Relaxed surfaces of Lu2Ge2O7 (P41212)

Miller indices refer to the conventional cell with roughly a = 6.8 Å, c = 12.3 Å. A slab's termination, or an adsorbate's site, needn't be the most stable one. Unless it was free, the lattice is the bulk crystal's, which may come from another functional.

A (100) slab (16 Ge, 16 Lu and 56 O atoms), relaxed in r2SCAN with the first 36 atoms held:
88
Lattice="6.7251 0 0 0 12.2362 0 0 0 28.2058" pbc="T T F"
Lu 5.756 1.399 11.595
O 5.525 3.595 11.702
Lu 0.855 4.458 11.71
Ge 4.042 4.501 11.748
O 6.291 11.371 11.831
O 0.962 6.654 11.94
O 4.678 6.118 12.056
O 1.316 9.177 12.787
O 4.324 8.641 12.903
O 2.929 3.924 13.012
Ge 0.679 10.794 13.095
Lu 4.217 10.837 13.134
O 2.163 11.7 13.141
Lu 2.393 1.66 13.248
Ge 1.007 7.56 13.423
O 0.242 1.481 13.576
O 4.454 0.865 13.669
O 0.527 4.637 13.861
O 6.198 10.755 14.345
O 2.272 6.983 14.537
O 6.483 7.599 14.63
Ge 5.718 1.442 14.782
Lu 4.332 7.778 14.958
Lu 2.508 4.719 15.072
Ge 6.046 4.676 15.11
O 4.562 5.582 15.065
O 3.797 10.042 15.194
O 2.401 2.523 15.303
O 5.409 3.059 15.419
O 2.047 0 16.15
O 5.763 0.536 16.266
O 0.434 5.253 16.374
O 1.2 9.713 16.504
Ge 2.683 10.619 16.458
Lu 5.87 10.576 16.496
Lu 0.969 7.517 16.611
O 0.098 0.593 6.784
O 0.209 3.561 7.575
O 5.757 6.521 7.863
Ge 0.206 1.687 8.009
O 2.352 6.581 8.183
Ge 5.895 4.83 8.311
O 4.356 4.107 8.38
Lu 4.093 7.742 8.385
Lu 2.309 4.448 8.462
O 4.015 9.952 8.461
O 1.926 2.17 8.685
O 6.103 0.909 9.48
O 1.195 9.555 9.46
O 0.328 5.119 9.679
Ge 2.77 10.39 9.668
Lu 6.005 10.789 9.705
O 1.851 11.928 9.743
Lu 0.999 7.341 9.799
Ge 2.246 1.343 10.188
O 5.671 8.243 10.222
O 3.093 7.867 10.347
O 2.776 4.582 10.544
O 3.996 10.659 10.92
O 3.626 1.476 11.213
O 1.146 2.147 11.338
Ge 4.455 7.758 11.428
Ge 2.27 1.64 16.777
O 5.579 8.265 16.868
O 3.099 7.594 16.993
O 2.729 4.54 17.286
O 3.949 10.7 17.662
O 3.632 1.749 17.859
O 1.054 2.125 17.984
Ge 4.479 7.461 18.018
Lu 5.727 1.222 18.407
Ge 3.955 4.272 18.538
Lu 0.72 4.671 18.501
O 4.874 5.81 18.463
O 6.397 11.238 18.527
O 5.53 3.437 18.746
O 0.622 7.028 18.726
O 4.799 8.288 19.521
O 2.71 3.834 19.745
Lu 4.416 10.566 19.744
Lu 2.632 1.624 19.821
O 2.37 10.225 19.826
Ge 0.831 10.948 19.895
O 4.373 0.463 20.023
Ge 6.519 7.805 20.197
O 0.968 0.403 20.343
O 6.516 9.679 20.631
O 6.627 6.711 21.422
